Relaxed structures: Pm-3m ScPt(110) on Pmc21 AlInN2(100) [wurtzite (11-20)]

6 cells of ScPt(110) on 3 of AlInN2(100), with [1-11] along [010]; the film is strained by +1.4% and +0.2% in the plane and −0.5% along its normal. The learned potential PET-MAD placed the film on the substrate, for up to three pairs of terminations. DFT then relaxed up to 6 Å on each side of the interface, with the rest of the substrate held and the rest of the film rigid, and the same atoms of each slab alone.

The interface (36 Al, 36 In, 72 N, 30 Pt and 30 Sc atoms), relaxed in r2SCAN+rVV10:
204
Lattice="0 5.7621 0 -16.1045 0 0 0 0 43.2" pbc="T T F"
N -14.281 2.096 6.75
N -8.913 2.096 6.75
N -3.545 2.096 6.75
N -11.597 3.668 6.748
N -6.228 3.668 6.748
N -0.86 3.668 6.748
Al -16.03 2.176 7.063
Al -10.662 2.176 7.063
Al -5.294 2.176 7.063
Al -13.345 3.588 7.064
Al -7.977 3.588 7.064
Al -2.609 3.588 7.064
In -13.446 0.976 8.334
In -8.078 0.976 8.334
In -2.71 0.976 8.334
In -10.763 4.79 8.335
In -5.394 4.79 8.335
In -0.026 4.79 8.335
N -11.272 1.093 8.456
N -5.904 1.093 8.456
N -0.536 1.093 8.456
N -13.955 4.671 8.457
N -8.587 4.671 8.457
N -3.219 4.671 8.457
N -14.203 2.084 10.044
N -8.835 2.084 10.044
N -3.467 2.084 10.044
N -11.517 3.679 10.044
N -6.149 3.679 10.044
N -0.781 3.679 10.044
Al -16.089 1.969 10.092
Al -10.721 1.969 10.092
Al -5.353 1.969 10.092
Al -13.404 3.794 10.092
Al -8.036 3.794 10.092
Al -2.668 3.794 10.092
In -13.416 1.014 11.705
In -8.048 1.014 11.705
In -2.68 1.014 11.705
N -11.235 1.093 11.705
N -5.867 1.093 11.705
N -0.499 1.093 11.705
In -16.101 4.748 11.705
N -13.919 4.669 11.705
In -10.732 4.748 11.705
N -8.551 4.669 11.705
In -5.364 4.748 11.705
N -3.183 4.669 11.705
Al -16.093 1.957 13.349
Al -10.725 1.957 13.349
Al -5.357 1.957 13.349
N -14.217 2.109 13.349
N -8.849 2.109 13.349
N -3.481 2.109 13.349
N -11.533 3.653 13.349
N -6.164 3.653 13.349
N -0.796 3.653 13.349
Al -13.409 3.805 13.349
Al -8.041 3.805 13.349
Al -2.673 3.805 13.349
In -13.416 1.014 14.993
In -8.048 1.014 14.993
In -2.68 1.014 14.993
N -11.235 1.093 14.993
N -5.867 1.093 14.993
N -0.499 1.093 14.993
In -16.101 4.748 14.993
N -13.919 4.669 14.993
In -10.732 4.748 14.993
N -8.551 4.669 14.993
In -5.364 4.748 14.993
N -3.183 4.669 14.993
Al -16.093 1.957 16.637
Al -10.725 1.957 16.637
Al -5.357 1.957 16.637
N -14.217 2.109 16.637
N -8.849 2.109 16.637
N -3.481 2.109 16.637
N -11.533 3.653 16.637
N -6.164 3.653 16.637
N -0.796 3.653 16.637
Al -13.409 3.805 16.637
Al -8.041 3.805 16.637
Al -2.673 3.805 16.637
In -13.416 1.014 18.281
In -8.048 1.014 18.281
In -2.68 1.014 18.281
N -11.235 1.093 18.281
N -5.867 1.093 18.281
N -0.499 1.093 18.281
In -16.101 4.748 18.281
N -13.919 4.669 18.281
In -10.732 4.748 18.281
N -8.551 4.669 18.281
In -5.364 4.748 18.281
N -3.183 4.669 18.281
Al -16.093 1.957 19.925
Al -10.725 1.957 19.925
Al -5.357 1.957 19.925
N -14.217 2.109 19.925
N -8.849 2.109 19.925
N -3.481 2.109 19.925
N -11.533 3.653 19.925
N -6.164 3.653 19.925
N -0.796 3.653 19.925
Al -13.409 3.805 19.925
Al -8.041 3.805 19.925
Al -2.673 3.805 19.925
N -11.255 1.094 21.54
N -5.871 1.061 21.546
N -13.939 4.7 21.527
N -8.565 4.662 21.545
In -13.432 1.033 21.595
In -8.049 0.996 21.573
In -2.7 1.01 21.587
N -0.52 1.118 21.561
In -5.374 4.721 21.596
N -3.195 4.664 21.563
In -10.74 4.762 21.572
In -0.013 4.777 21.572
Al -5.392 1.881 23.205
Al -10.744 1.956 23.16
Al -0.021 2.006 23.189
N -8.864 2.079 23.221
N -3.508 2.103 23.246
N -14.243 2.171 23.22
N -6.2 3.582 23.219
N -11.555 3.659 23.212
N -0.81 3.716 23.247
Al -8.079 3.784 23.172
Al -2.697 3.815 23.21
Al -13.434 3.869 23.162
N -11.271 1.087 24.737
N -8.636 4.661 24.738
N -13.927 4.81 24.724
N -5.913 0.952 24.784
N -0.557 1.163 24.784
N -3.238 4.665 24.811
In -10.883 4.676 24.941
In -0.063 4.774 24.94
In -8.177 1.063 24.96
In -2.803 1.08 24.959
In -13.514 1.237 24.97
In -5.486 4.535 24.951
Sc -11.039 1.528 26.667
Sc -0.331 1.669 26.741
Sc -8.471 4.194 26.681
Sc -13.702 4.47 26.7
Sc -5.739 1.081 26.811
Sc -3.068 4.316 26.807
Pt -5.736 3.73 27.513
Pt -0.485 4.466 27.542
Pt -8.388 1.478 27.575
Pt -3.033 1.515 27.57
Pt -13.823 1.846 27.561
Pt -11.105 4.283 27.571
Sc -9.832 0.305 29.515
Pt -12.598 5.626 29.457
Sc -1.665 0.329 29.55
Sc -4.335 2.534 29.613
Sc -12.283 2.633 29.597
Sc -15.069 4.15 29.614
Sc -7.016 4.531 29.608
Pt -4.362 5.415 29.6
Pt -15.195 1.185 29.747
Pt -9.561 3.232 29.655
Pt -1.66 3.181 29.687
Pt -6.903 1.708 29.765
Sc -13.711 0.488 31.869
Sc -5.659 0.488 31.869
Pt -11.027 1.448 31.869
Pt -2.975 1.448 31.869
Sc -8.343 2.409 31.869
Sc -0.29 2.409 31.869
Pt -13.711 3.369 31.869
Pt -5.659 3.369 31.869
Sc -11.027 4.329 31.869
Sc -2.975 4.329 31.869
Pt -8.343 5.29 31.869
Pt -0.29 5.29 31.869
Sc -9.69 0.48 34.145
Sc -1.638 0.48 34.145
Sc -12.374 2.401 34.145
Sc -4.322 2.401 34.145
Sc -15.059 4.322 34.145
Sc -7.006 4.322 34.145
Pt -15.063 1.441 34.188
Pt -7.011 1.441 34.188
Pt -9.695 3.362 34.188
Pt -1.643 3.362 34.188
Pt -12.379 5.283 34.188
Pt -4.327 5.283 34.188
Pt -11.036 1.437 36.222
Pt -2.984 1.437 36.222
Pt -13.72 3.357 36.222
Pt -5.668 3.357 36.222
Pt -8.352 5.278 36.222
Pt -0.3 5.278 36.222
Sc -13.718 0.481 36.463
Sc -5.666 0.481 36.463
Sc -8.35 2.402 36.463
Sc -0.298 2.402 36.463
Sc -11.034 4.322 36.463
Sc -2.982 4.322 36.463

The strained slab of Pm-3m ScPt(110) alone (30 Pt and 30 Sc atoms), relaxed in r2SCAN+rVV10:
60
Lattice="0 5.7621 0 -16.1045 0 0 0 0 22.4" pbc="T T F"
Sc -13.71 0.498 6.606
Sc -5.657 0.498 6.606
Sc -8.341 2.418 6.606
Sc -0.289 2.418 6.606
Sc -11.025 4.339 6.606
Sc -2.973 4.339 6.606
Pt -11.027 1.455 6.847
Pt -2.975 1.455 6.847
Pt -13.711 3.375 6.847
Pt -5.659 3.375 6.847
Pt -8.343 5.296 6.847
Pt -0.291 5.296 6.847
Sc -9.682 0.497 8.924
Sc -1.63 0.497 8.924
Pt -15.053 1.46 8.879
Pt -7 1.46 8.879
Sc -12.366 2.417 8.924
Sc -4.314 2.417 8.924
Pt -9.684 3.38 8.879
Pt -1.632 3.38 8.879
Sc -15.05 4.338 8.924
Sc -6.998 4.338 8.924
Pt -12.368 5.301 8.879
Pt -4.316 5.301 8.879
Sc -13.706 0.499 11.2
Sc -5.653 0.499 11.2
Pt -11.021 1.46 11.2
Pt -2.969 1.46 11.2
Sc -8.337 2.42 11.2
Sc -0.285 2.42 11.2
Pt -13.706 3.38 11.2
Pt -5.653 3.38 11.2
Sc -11.021 4.341 11.2
Sc -2.969 4.341 11.2
Pt -8.337 5.301 11.2
Pt -0.285 5.301 11.2
Sc -9.685 0.491 13.477
Sc -1.633 0.491 13.477
Pt -15.058 1.453 13.519
Pt -7.005 1.453 13.519
Sc -12.369 2.412 13.477
Sc -4.317 2.412 13.477
Pt -9.689 3.373 13.519
Pt -1.637 3.373 13.519
Sc -15.053 4.333 13.477
Sc -7.001 4.333 13.477
Pt -12.373 5.294 13.519
Pt -4.321 5.294 13.519
Pt -11.031 1.448 15.554
Pt -2.979 1.448 15.554
Pt -13.715 3.369 15.554
Pt -5.663 3.369 15.554
Pt -8.347 5.289 15.554
Pt -0.295 5.289 15.554
Sc -13.713 0.492 15.794
Sc -5.661 0.492 15.794
Sc -8.345 2.413 15.794
Sc -0.293 2.413 15.794
Sc -11.029 4.334 15.794
Sc -2.977 4.334 15.794

The interface (36 Al, 36 In, 72 N, 30 Pt and 30 Sc atoms), relaxed in r2SCAN+rVV10:
204
Lattice="0 5.7621 0 -16.1045 0 0 0 0 43.2" pbc="T T F"
In -13.349 0.914 6.947
In -7.981 0.914 6.947
In -2.613 0.914 6.947
N -11.294 1.071 6.905
N -5.926 1.071 6.905
N -0.557 1.071 6.905
N -13.979 4.695 6.908
N -8.611 4.695 6.908
N -3.243 4.695 6.908
In -16.035 4.851 6.945
In -10.666 4.851 6.945
In -5.298 4.851 6.945
Al -10.748 1.951 8.467
Al -5.379 1.951 8.467
Al -0.011 1.951 8.467
N -14.235 2.113 8.451
N -8.867 2.113 8.451
N -3.499 2.113 8.451
N -11.55 3.653 8.45
N -6.182 3.653 8.45
N -0.814 3.653 8.45
Al -13.431 3.813 8.467
Al -8.063 3.813 8.467
Al -2.695 3.813 8.467
In -13.43 1.01 10.13
In -8.062 1.01 10.13
In -2.693 1.01 10.13
N -11.246 1.095 10.133
N -5.878 1.095 10.133
N -0.51 1.095 10.133
N -13.929 4.669 10.135
N -8.561 4.669 10.135
N -3.193 4.669 10.135
In -10.745 4.753 10.131
In -5.377 4.753 10.131
In -0.009 4.753 10.131
Al -16.093 1.957 11.766
Al -10.725 1.957 11.766
Al -5.357 1.957 11.766
N -14.217 2.109 11.766
N -8.849 2.109 11.766
N -3.481 2.109 11.766
N -11.533 3.653 11.766
N -6.164 3.653 11.766
N -0.796 3.653 11.766
Al -13.409 3.805 11.766
Al -8.041 3.805 11.766
Al -2.673 3.805 11.766
In -13.416 1.014 13.41
In -8.048 1.014 13.41
In -2.68 1.014 13.41
N -11.235 1.093 13.41
N -5.867 1.093 13.41
N -0.499 1.093 13.41
In -16.101 4.748 13.41
N -13.919 4.669 13.41
In -10.732 4.748 13.41
N -8.551 4.669 13.41
In -5.364 4.748 13.41
N -3.183 4.669 13.41
Al -16.093 1.957 15.054
Al -10.725 1.957 15.054
Al -5.357 1.957 15.054
N -14.217 2.109 15.054
N -8.849 2.109 15.054
N -3.481 2.109 15.054
N -11.533 3.653 15.054
N -6.164 3.653 15.054
N -0.796 3.653 15.054
Al -13.409 3.805 15.054
Al -8.041 3.805 15.054
Al -2.673 3.805 15.054
In -13.416 1.014 16.698
In -8.048 1.014 16.698
In -2.68 1.014 16.698
N -11.235 1.093 16.698
N -5.867 1.093 16.698
N -0.499 1.093 16.698
In -16.101 4.748 16.698
N -13.919 4.669 16.698
In -10.732 4.748 16.698
N -8.551 4.669 16.698
In -5.364 4.748 16.698
N -3.183 4.669 16.698
Al -16.093 1.957 18.342
Al -10.725 1.957 18.342
Al -5.357 1.957 18.342
N -14.217 2.109 18.342
N -8.849 2.109 18.342
N -3.481 2.109 18.342
N -11.533 3.653 18.342
N -6.164 3.653 18.342
N -0.796 3.653 18.342
Al -13.409 3.805 18.342
Al -8.041 3.805 18.342
Al -2.673 3.805 18.342
In -13.416 1.014 19.986
In -8.048 1.014 19.986
In -2.68 1.014 19.986
N -11.235 1.093 19.986
N -5.867 1.093 19.986
N -0.499 1.093 19.986
In -16.101 4.748 19.986
N -13.919 4.669 19.986
In -10.732 4.748 19.986
N -8.551 4.669 19.986
In -5.364 4.748 19.986
N -3.183 4.669 19.986
Al -16.077 1.932 21.617
Al -10.731 1.996 21.62
Al -5.353 1.969 21.611
N -8.852 2.128 21.621
N -3.47 2.084 21.641
N -0.775 3.633 21.646
N -6.157 3.668 21.634
Al -13.416 3.795 21.631
Al -8.038 3.821 21.612
Al -2.655 3.779 21.617
N -14.197 2.081 21.661
N -11.531 3.7 21.659
N -0.498 0.998 23.216
N -5.904 1.099 23.221
N -8.574 4.74 23.206
In -13.423 0.969 23.324
In -2.667 0.964 23.28
In -8.062 1.055 23.282
N -11.258 1.166 23.274
N -13.957 4.641 23.274
N -3.174 4.636 23.253
In -10.736 4.836 23.297
In -5.335 4.791 23.253
In -0.026 4.665 23.37
Al -0.018 1.817 24.831
Al -5.435 1.969 24.834
N -6.178 3.696 24.842
Al -8.053 3.928 24.831
N -3.556 2.039 24.856
Al -10.737 2.101 24.866
N -8.861 2.232 24.853
N -0.858 3.482 24.937
Al -2.742 3.737 24.89
Al -13.45 3.775 24.881
N -14.245 2.056 24.96
N -11.563 3.795 24.955
Sc -3.271 1.284 26.695
Sc -8.439 1.595 26.719
Sc -5.788 4.426 26.665
Sc -11.19 4.65 26.802
Sc -13.942 1.42 26.889
Sc -0.535 3.724 26.945
Pt -0.515 0.743 27.231
Pt -5.857 1.391 27.344
Pt -11.28 1.602 27.307
Pt -13.918 4.411 27.337
Pt -3.144 4.387 27.324
Pt -8.515 4.673 27.284
Pt -7.334 2.712 29.299
Pt -15.216 2.475 29.417
Sc -12.538 3.231 29.391
Sc -4.534 3.172 29.375
Sc -15.202 5.357 29.446
Sc -7.087 5.479 29.441
Pt -12.546 0.336 29.533
Pt -4.345 0.309 29.511
Sc -9.882 1.273 29.483
Sc -1.743 1.511 29.461
Pt -9.936 4.102 29.547
Pt -1.672 4.429 29.598
Pt -8.475 0.449 31.707
Pt -0.423 0.449 31.707
Sc -13.843 1.409 31.707
Sc -5.791 1.409 31.707
Pt -11.159 2.369 31.707
Pt -3.107 2.369 31.707
Sc -8.475 3.33 31.707
Sc -0.423 3.33 31.707
Pt -13.843 4.29 31.707
Pt -5.791 4.29 31.707
Sc -11.159 5.25 31.707
Sc -3.107 5.25 31.707
Pt -12.511 0.442 34.026
Pt -4.459 0.442 34.026
Sc -9.823 1.401 33.983
Sc -1.77 1.401 33.983
Pt -15.195 2.362 34.026
Pt -7.143 2.362 34.026
Sc -12.507 3.322 33.983
Sc -4.454 3.322 33.983
Pt -9.827 4.283 34.026
Pt -1.775 4.283 34.026
Sc -15.191 5.242 33.983
Sc -7.138 5.242 33.983
Pt -8.485 0.437 36.06
Pt -0.432 0.437 36.06
Pt -11.169 2.358 36.06
Pt -3.116 2.358 36.06
Pt -13.853 4.278 36.06
Pt -5.8 4.278 36.06
Sc -13.851 1.402 36.3
Sc -5.798 1.402 36.3
Sc -8.482 3.323 36.3
Sc -0.43 3.323 36.3
Sc -11.167 5.243 36.3
Sc -3.114 5.243 36.3
